Relaxed structures: amorphous Ge26Se41S33

A learned potential made each cell by melting and quenching, and DFT then relaxed it at 0 K.

A cell of the glass, with its volume free (26 Ge, 33 S and 41 Se atoms), relaxed in r2SCAN+rVV10:
100
Lattice="14.2489 0 0 0 14.2489 0 0 0 14.2489" pbc="T T T"
Se 6.18 2.609 0.091
Se 0.931 3.808 0.227
Se 9.781 7.724 0.2
S 3.617 5.434 0.262
Se 11.509 9.22 0.711
Se 7.148 6.308 0.82
S 2.552 11.506 0.855
Ge 3.817 13.345 0.923
S 12.186 0.763 0.971
S 2.718 1.037 1.051
Ge 5.525 4.606 1.086
Se 1.176 8.15 1.141
Se 9.729 3.692 1.389
Ge 9.091 13.045 1.747
S 12.598 5.924 1.828
Se 7.939 10.934 1.797
Ge 2.931 6.757 1.931
Ge 0.11 4.576 2.302
Ge 10.171 10.366 2.303
Ge 11.408 2.306 2.399
S 11.066 12.384 2.56
S 5.155 13.126 2.706
S 4.502 8.106 2.804
Se 8.27 0.662 2.994
Ge 6.227 6.676 2.979
S 5.472 4.59 3.337
Se 13.332 2.934 3.703
Se 1.876 5.486 3.66
Se 0.868 11.461 4.093
Se 10.175 1.271 4.193
S 12.519 9.016 4.152
Se 10.318 9.055 4.316
Ge 4.087 13.813 4.582
Se 1.793 0.359 4.715
Se 7.556 7.369 4.81
S 8.692 5.406 4.868
Se 10.859 5.699 4.855
Ge 13.191 10.775 5.319
S 5.335 1.242 5.437
S 2.14 2.31 5.709
S 2.77 8.732 5.768
Ge 2.436 10.97 5.842
S 4.421 11.93 5.838
S 11.733 12.293 5.974
S 7.028 0.309 6.056
Se 14.238 6.171 6.27
Se 8.014 10.894 6.637
Ge 1.138 8.063 7.115
Se 4.629 6.166 7.215
Ge 10.814 5.94 7.251
Ge 10.273 11.188 7.323
Se 12.212 2.072 7.351
Se 13.937 10.025 7.582
Ge 1.71 1.839 7.89
Se 9.406 7.802 7.855
Se 1.454 11.539 7.911
S 9.682 4.104 7.989
Se 6.783 5.664 7.974
S 11.108 9.233 8.109
S 6.566 14.214 8.058
Se 13.86 0.737 8.247
Se 12.974 5.956 8.276
Ge 7.697 12.367 8.502
Se 3.24 0.371 8.966
S 2.265 3.733 8.973
S 5.265 9.29 8.991
Se 9.968 12.856 8.958
Ge 4.022 7.441 9.121
Se 11.126 3.109 9.273
Se 1.68 7.707 9.384
S 5.904 2.692 10.026
Ge 3.676 2.41 10.113
S 12.999 11.915 10.135
Ge 6.199 4.9 10.165
Se 6.913 11.92 10.703
Ge 4.972 10.562 10.817
S 11.289 7.14 10.982
Se 4.386 6.127 11.054
Se 2.803 11.508 11.109
S 7.7 7.581 11.354
S 11.526 0.514 11.576
Se 8.038 5.372 11.614
Se 13.022 8.31 11.725
S 9.917 10.39 11.657
Ge 12.159 10.568 11.709
S 0.92 0.234 11.941
Ge 13.397 13.412 11.868
Ge 9.692 8.238 12.116
S 2.966 2.8 12.186
S 5.252 9.809 12.926
Se 1.734 8.531 13.16
Ge 3.116 10.47 13.21
Se 5.08 13.714 13.204
Se 9.905 3.063 13.386
Ge 10.673 0.794 13.58
Se 12.982 3.733 13.598
Se 12.922 11.785 13.573
Ge 4.139 1.603 13.654
S 9.071 13.511 13.812
S 12.656 5.858 14.025

A cell of the glass, with its volume free (26 Ge, 33 S and 41 Se atoms), relaxed in r2SCAN+rVV10:
100
Lattice="14.4108 0 0 0 14.4108 0 0 0 14.4108" pbc="T T T"
Se 3.367 10.952 0.011
Ge 7.541 5.204 0.327
S 0.431 8.309 0.292
Se 1.769 4.446 0.482
S 9.646 5.935 0.556
Ge 5.08 12.532 0.633
S 12.069 1.209 0.838
S 6.018 6.843 0.825
Ge 9.188 8.104 0.847
Se 0.399 12.807 0.773
S 11.065 9.316 0.884
Se 9.465 12.688 1.416
Se 3.741 14.363 1.393
Se 7.494 3.368 1.828
Ge 13.574 0.028 1.987
S 2.938 10.389 2.095
S 6.304 11.335 2.115
Se 5.117 3.404 2.254
Ge 0.309 8.105 2.507
Ge 1.191 11.68 2.723
Se 1.651 4.829 2.802
S 12.994 6.7 2.832
S 0.583 1.53 2.886
Se 8.028 8.321 2.932
Se 2.425 7.009 3.048
Se 4.755 1.293 3.068
Se 13.989 10.119 3.54
Se 6.564 12.742 3.796
Se 12.787 13.506 4.017
Se 8.134 6.276 4.068
Se 9.272 0.441 4.213
S 2.021 12.907 4.448
S 10.93 3.553 4.488
Se 10.215 11.129 4.522
Ge 0.457 0.078 4.611
Se 13.301 6.382 5.035
S 6.48 9.298 5.515
Ge 9.447 2.316 5.63
Ge 11.22 5.439 5.671
S 9.392 6.737 5.811
Ge 6.227 11.505 5.8
Ge 9.505 13.043 5.764
S 7.418 3.264 5.866
Se 2.157 8.917 5.877
Se 2.471 6.597 6.216
S 10.678 9.941 6.32
S 4.141 0.972 6.619
Se 0.303 1.194 6.68
S 4.265 11.82 6.805
Se 11.369 13.547 7.147
Se 7.692 12.686 7.243
Ge 3.763 9.72 7.406
Se 14.321 11.629 7.426
S 4.946 4.563 7.537
Se 5.884 8.619 7.536
Ge 11.964 11.311 7.581
Ge 2.29 0.647 7.847
Se 9.861 1.901 7.937
Se 11.961 4.937 7.882
Ge 7.842 3.111 8.067
Ge 4.577 2.471 8.235
Se 1.883 6.186 8.451
Se 13.648 8.196 8.671
S 7.999 5.167 8.913
S 2.443 13.112 8.941
S 9.868 7.851 9.131
Ge 0.581 10.124 9.147
Ge 10.148 5.647 9.234
S 6.443 1.883 9.309
S 2.655 2.263 9.348
Ge 4.005 5.601 9.322
S 2.787 9.719 9.412
Se 11.226 11.046 9.832
Ge 11.737 8.755 9.95
Se 13.211 14.3 10.186
S 5.318 7.164 10.274
Ge 0.906 13.257 10.594
Se 14.286 5.207 10.848
Se 13.803 1.981 11.127
S 3.811 4.326 11.161
S 10.61 4.732 11.227
Se 0.362 11.055 11.331
Ge 12.308 5.957 11.94
Ge 5.298 5.749 12.029
S 1.086 6.666 11.966
S 2.044 0.031 12.134
S 12.013 8.161 12.077
Se 8.958 10.418 12.43
Se 7.292 4.616 12.475
Se 9.171 0.995 13.033
Se 0.375 1.124 13.07
Se 6.251 13.111 13.074
S 11.783 12.486 13.22
Se 7.577 8.973 13.709
Ge 0.378 6.173 14.046
S 4.442 6.476 13.96
Se 7.11 0.725 14.056
S 12.692 5.386 14.052
Ge 10.3 11.131 14.211
Ge 10.688 14.088 14.372

A cell of the glass, with its volume free (26 Ge, 33 S and 41 Se atoms), relaxed in r2SCAN+rVV10:
100
Lattice="14.2654 0 0 0 14.2654 0 0 0 14.2654" pbc="T T T"
Se 2.572 5.628 0.197
S 11.746 12.956 0.241
Ge 3.776 3.597 0.396
Ge 9.877 6.956 0.483
Se 7.044 11.157 0.777
Se 14.008 7.788 1.014
Se 0.481 11.285 1.303
S 3.64 12.49 1.25
Se 8.846 5.084 1.497
Se 8.951 11.506 2.153
Ge 5.587 12.257 2.297
Ge 11.688 13.934 2.284
Se 3.441 2.414 2.432
S 12.63 4.428 2.383
Ge 2.958 6.491 2.384
S 3.104 8.743 2.425
Se 10.658 8.029 2.455
Ge 0.92 9.245 2.498
Se 6.36 0.2 2.596
S 9.947 0.982 2.709
S 13.581 0.745 2.833
Se 5.18 5.942 3.008
Se 0.364 3.93 3.063
Ge 8.475 13.624 3.169
Ge 9.82 6.016 3.458
Se 11.699 11.908 3.538
Se 7.198 3.191 3.848
Ge 4.855 3.742 3.812
Se 1.315 5.877 4
Se 11.399 4.445 4.259
Se 5.35 11.117 4.329
S 0.129 9.334 4.618
Ge 13.76 0.207 5.004
Se 1.686 13.55 5.041
S 8.339 6.22 5.127
S 9.031 9.889 5.251
S 8.524 13.302 5.388
Se 12.035 12.941 5.613
Se 1.841 10.18 5.718
S 3.92 3.386 5.75
Ge 6.433 12.611 5.829
Se 7.616 2.759 6.134
Ge 9.317 7.893 6.219
S 5.085 0.074 6.269
S 11.539 7.687 6.406
Se 13.519 2.071 6.455
S 3.04 8.487 6.521
Ge 5.679 3.974 7.073
S 2.103 13.782 7.229
S 5.949 6.001 7.442
Ge 8.499 10.371 7.363
S 6.519 11.354 7.653
S 13.37 5.045 8.028
Se 9.652 4.919 8.219
Ge 11.541 6.334 8.172
S 8.335 8.312 8.183
Ge 5.852 0.763 8.26
Se 8.236 0.778 8.279
Se 10.218 11.727 8.274
Se 0.321 13.087 8.313
Ge 13.634 0.996 8.598
Ge 2.487 8.613 8.702
S 5.062 2.711 8.885
Se 2.711 5.397 8.885
S 0.322 8.248 9.163
S 3.063 10.695 9.31
Se 11.441 0.643 9.447
Ge 0.488 6.025 9.472
Se 0.895 2.382 9.804
S 3.638 7.132 9.889
S 5.088 13.63 9.86
S 11.52 7.612 10.019
Se 10.371 4.083 10.33
S 8.417 0.605 10.516
Se 9.879 11.267 10.56
S 7.752 11.133 10.959
Ge 6.96 13.262 10.992
Se 13.495 11.756 11.098
Ge 10.424 6.226 11.397
Ge 2.949 10.752 11.536
S 0.05 5.537 11.649
Ge 14.1 3.313 11.739
Ge 11.858 0.53 11.8
S 8.278 6.735 11.859
S 13.796 13.713 12.112
Se 2.483 13.002 12.164
Se 6.149 2.146 12.487
Se 12.425 10.228 12.548
S 5.048 10.728 12.465
Se 1.891 8.92 12.574
Se 11.949 2.738 12.672
Se 3.044 2.163 12.912
S 10.378 13.77 13.23
S 11.532 6.32 13.349
Se 6.467 14.067 13.326
Se 8.489 8.321 13.379
Ge 4.405 12.633 13.444
Se 0.791 2.294 13.641
Ge 0.061 9.683 13.871
Se 6.16 3.612 14.259

A cell of the glass, with its volume free (26 Ge, 33 S and 41 Se atoms), relaxed in r2SCAN+rVV10:
100
Lattice="14.3742 0 0 0 14.3742 0 0 0 14.3742" pbc="T T T"
Se 13.256 11.045 0.104
S 6.649 11.297 0.28
Se 0.855 9.964 0.695
S 13.657 13.096 0.983
Se 5.432 2.488 1.18
S 2.749 5.033 1.164
Ge 4.971 4.817 1.315
S 8.722 5.148 1.422
Se 0.268 2.385 1.463
Se 13.766 6.521 1.488
Ge 8.685 1.555 1.862
Ge 7.607 10.547 2.145
Se 3.953 8.904 2.155
Se 3.165 12.717 2.238
Se 7.749 8.198 2.331
S 9.669 11.385 2.308
S 10.574 0.511 2.499
Ge 2.193 3.328 2.468
Ge 14.334 8.602 2.467
S 7.253 14.351 2.57
Se 8.524 3.61 3.04
Se 4.117 2.069 3.081
Ge 9.142 13.344 3.23
Ge 4.279 10.945 3.323
Ge 5.665 7.771 3.37
Se 5.527 5.455 3.546
S 11.028 7.674 3.489
Se 12.344 9.467 3.524
Ge 13.774 2.791 3.632
Ge 12.705 6.181 3.563
Se 11.765 4.03 3.711
S 6.419 11.356 3.852
S 1.323 7.926 4.159
S 14.268 11.915 4.312
Ge 2.024 12.629 4.336
S 13.144 0.827 4.486
Se 1.277 3.879 4.596
S 3.268 11.037 5.31
S 7.657 2.095 5.389
Se 14.085 7.024 5.376
S 9.251 12.962 5.433
S 2.247 0.158 5.49
S 5.458 8.311 5.568
Se 9.355 5.476 6.076
Ge 0.186 0.659 6.185
S 7.389 8.595 6.193
Se 5.493 13.724 6.24
Ge 7.77 0.017 6.259
Se 0.003 11.48 6.479
Se 10.82 2.156 6.892
Ge 8.746 3.33 6.927
Se 0.374 2.714 7.38
Se 8.052 6.935 7.438
S 4.91 1.097 7.483
Se 13.518 13.421 7.574
S 8.25 14.334 8.446
S 3.78 5.731 8.576
S 11.527 8.745 8.663
Se 3.273 9.187 8.71
Se 7.394 3.602 8.861
Ge 6.6 1.353 8.964
Ge 11.631 2.76 8.996
Se 0.161 6.757 9.003
S 13.722 1.968 9.204
S 3.022 3.984 9.354
Se 11.42 5.089 9.473
Se 4.78 12.263 9.5
Ge 2.416 7.177 9.607
Se 14.133 10.766 9.702
Se 9.812 8.366 10.011
Ge 13.34 8.531 10.02
S 2.423 0.809 10.172
Ge 3.366 10.659 10.543
S 10.508 1.964 10.757
Ge 4.223 14.06 10.915
S 5.991 1.072 11.098
Ge 10.617 4.104 11.441
Se 1.253 11.352 11.399
Se 8.642 11.894 11.433
Ge 2.966 4.543 11.552
S 2.596 6.745 11.795
Se 6.267 8.927 11.771
Ge 10.799 9.346 11.927
Se 10.94 11.72 11.88
Se 13.758 0.102 11.961
Ge 1.417 1.35 12.112
S 8.67 4.988 12.102
S 12.736 8.235 12.165
Se 5.207 4.183 12.345
S 1.118 3.562 12.383
Se 4.249 9.781 12.566
Ge 7.795 10.296 13.003
Se 3.752 13.18 13.079
S 11.6 4.138 13.47
S 9.423 8.892 13.654
Se 5.67 6.006 13.755
Se 2.884 0.844 13.878
Se 8.566 1.862 13.922
Se 12.627 0.094 14.02
Ge 9.414 4.077 14

A cell of the glass, with its volume free (26 Ge, 33 S and 41 Se atoms), relaxed in r2SCAN+rVV10:
100
Lattice="14.3635 0 0 0 14.3635 0 0 0 14.3635" pbc="T T T"
Se 14.01 7.291 0.265
S 2.953 9.455 0.387
Se 9.379 0.188 0.578
Ge 1.691 11.265 0.571
S 0.449 3.533 0.835
Se 3.294 6.075 0.963
Se 10.216 8.002 1.137
Ge 1.706 7.817 1.311
Ge 8.292 6.67 1.581
S 14.008 0.467 1.72
Se 14.002 11.037 1.749
Ge 5.738 0.816 1.913
S 6.521 8.058 1.879
S 2.655 12.806 1.904
S 6.013 4.26 1.961
Se 7.386 2.543 2.116
S 11.306 2.912 2.432
Ge 0.566 13.032 2.669
Se 3.67 1.653 2.769
S 9.658 9.414 2.767
Ge 12.714 1.389 3.277
Se 6.645 13.461 3.282
S 1.233 8.065 3.506
Ge 4.712 3.619 3.634
Se 8.983 5.782 3.671
Se 12.562 6.353 3.78
Se 0.589 6.021 3.948
S 3.522 5.475 4.059
Se 6.363 8.224 4.084
Ge 12.049 4.093 4.222
Se 11.239 14.184 4.267
Ge 8.743 8.068 4.371
S 13.824 2.749 4.67
Se 0.695 13.17 4.996
Se 12.175 10.608 5.13
Se 8.465 11.379 5.135
Se 6.902 0.35 5.24
Ge 12.773 12.871 5.491
S 5.586 3.395 5.689
Ge 4.118 5.007 6.149
S 4.947 11.636 6.056
Se 10.653 4.009 6.171
Ge 10.197 10.424 6.417
Se 9.649 8.117 6.573
Ge 5.257 13.783 6.703
Se 6.786 10.742 6.782
S 2.156 4.433 7.008
S 3.324 0.541 7.075
S 5.192 6.611 7.229
S 1.956 8.46 7.352
Se 12.577 4.229 7.502
S 12.899 13.594 7.584
Se 12.982 6.468 8.013
Se 13.299 9.781 8.422
Ge 3.633 7.539 8.515
S 10.126 11.32 8.475
Ge 12.262 11.873 8.848
S 6.114 14.026 8.763
Se 8.898 2.75 8.944
Ge 4.324 0.976 9.039
Ge 1.226 9.841 8.975
Ge 2.811 4.207 9.107
S 4.75 9.371 9.113
Se 2.053 12.048 9.23
Se 4.964 3.238 9.313
Se 10.675 1.326 9.662
S 1.094 3.051 9.933
S 2.92 6.182 10.143
S 12.701 6.428 10.238
S 7.806 5.589 10.597
Se 7.832 9.505 10.673
S 11.734 2.871 10.785
Se 12.478 13.151 10.819
S 3.341 0.278 10.933
Se 10.996 7.553 11.012
Ge 8.526 3.519 11.147
Se 1.687 8.992 11.154
Ge 5.538 9.315 11.205
Ge 2.588 11.159 11.383
Ge 2.093 2.011 11.64
Se 8.386 13.159 11.601
Se 12.295 9.566 11.721
S 4.71 11.227 12.082
S 6.967 2.387 12.334
S 10.445 3.29 12.33
Ge 10.647 12.764 12.324
Ge 7.462 6.714 12.507
Se 5.178 7.453 12.616
Se 0.518 6.26 12.714
Se 3.49 3.488 12.848
Se 8.658 8.77 12.772
S 0.461 1.129 12.905
Se 1.212 12.331 12.882
Ge 7.738 0.446 13.206
Se 11.214 10.69 13.418
S 13.853 2.837 13.517
S 11.195 0.072 13.72
Ge 1.861 4.775 13.993
Se 8.102 5.143 14.158
Se 5.635 14.101 14.152

A cell of the glass, with its volume free (26 Ge, 33 S and 41 Se atoms), relaxed in r2SCAN+rVV10:
100
Lattice="14.6215 0 0 0 14.6215 0 0 0 14.6215" pbc="T T T"
Ge 11.016 11.723 0.048
S 6.741 1.935 0.465
S 8.439 4.918 0.511
Se 4.316 9.597 0.648
Ge 13.766 5.072 0.801
S 11.611 4.506 0.899
Ge 8.242 7.116 0.919
Se 13.954 7.417 0.954
S 5.882 13.027 0.98
Se 13.543 1.115 1.223
Se 9.024 11.598 1.349
Se 12.998 11.909 1.317
S 2.026 12.766 1.362
Se 2.292 4.251 1.645
Se 2.184 9.347 1.554
S 10.162 7.917 1.693
Ge 5.25 5.663 1.825
Ge 4.023 13.517 2.121
Se 3.49 1.206 2.219
Ge 5.714 1.988 2.442
S 6.55 7.401 2.375
Se 3.089 6.317 2.534
Se 0.242 4.098 2.703
S 1.725 11.237 2.659
Ge 9.708 9.85 2.786
S 5.961 4.053 3.232
Se 13.867 0.036 3.293
S 11.725 10.268 3.667
S 11.738 14.268 3.865
Se 6.988 0.777 4.063
S 4.364 12.471 4.061
Se 8.051 9.493 4.427
Ge 11.656 12.242 4.801
Se 9.241 4.326 5.09
Ge 5.313 14.151 5.172
Se 11.564 7.633 5.406
Se 2.987 4.169 5.675
Se 12.905 4.085 5.783
S 3.598 0.717 6.007
Se 9.674 12.636 6.026
Ge 11.005 5.462 6.234
Se 14.453 13.744 6.204
Ge 9.158 10.346 6.343
S 13.319 11.865 6.292
Se 4.601 2.686 6.372
S 6.747 7.054 6.616
Se 13.053 0.899 6.778
Se 6.432 13.107 6.98
Se 0.705 8.009 7.073
Se 11.11 9.131 7.113
Se 3.706 10.211 7.059
Ge 8.387 4.255 7.302
S 6.379 5.288 7.521
S 2.774 12.162 7.524
Se 1.807 3.764 7.731
Ge 14.216 4.542 7.713
S 7.515 10.161 7.902
Se 10.152 5.378 8.436
Se 7.82 8.068 8.354
Se 7.803 2.233 8.469
Se 13.977 6.774 8.549
Ge 2.475 8.728 8.517
Ge 4.578 13.129 8.484
Ge 13.607 1.218 9.074
S 3.719 6.969 9.13
Se 4.436 0.692 9.422
S 13.568 3.418 9.557
Se 0.837 14.431 9.571
S 9.548 2.009 9.763
S 1.748 9.788 10.34
S 12.986 11.435 10.364
S 5.118 12.038 10.373
S 12.169 0.327 10.574
Se 4.995 8.009 10.612
Ge 13.788 13.452 10.968
Ge 5.189 14.093 11.293
Se 7.066 4.319 11.363
Ge 9.233 3.387 11.525
Se 13.063 7.795 11.655
Ge 3.158 8.89 11.849
S 10.734 5.022 11.872
Ge 12.923 10.112 12.175
Se 7.339 14.336 12.291
Se 13.476 2.602 12.959
Se 2.176 7.08 13.035
Se 0.327 13.671 12.983
S 3.967 0.129 13.062
S 10.952 10.029 13.244
Se 3.901 10.689 13.236
S 9.742 2.15 13.326
S 14.618 4.439 13.437
Ge 7.089 5.474 13.433
Ge 0.053 8.031 13.385
S 0.137 10.263 13.448
Ge 11.398 3.625 13.486
S 7.59 7.672 13.453
S 11.146 13.656 13.545
Ge 5.929 0.09 14.149
Se 4.864 5.141 14.174
Ge 13.165 13.795 14.542
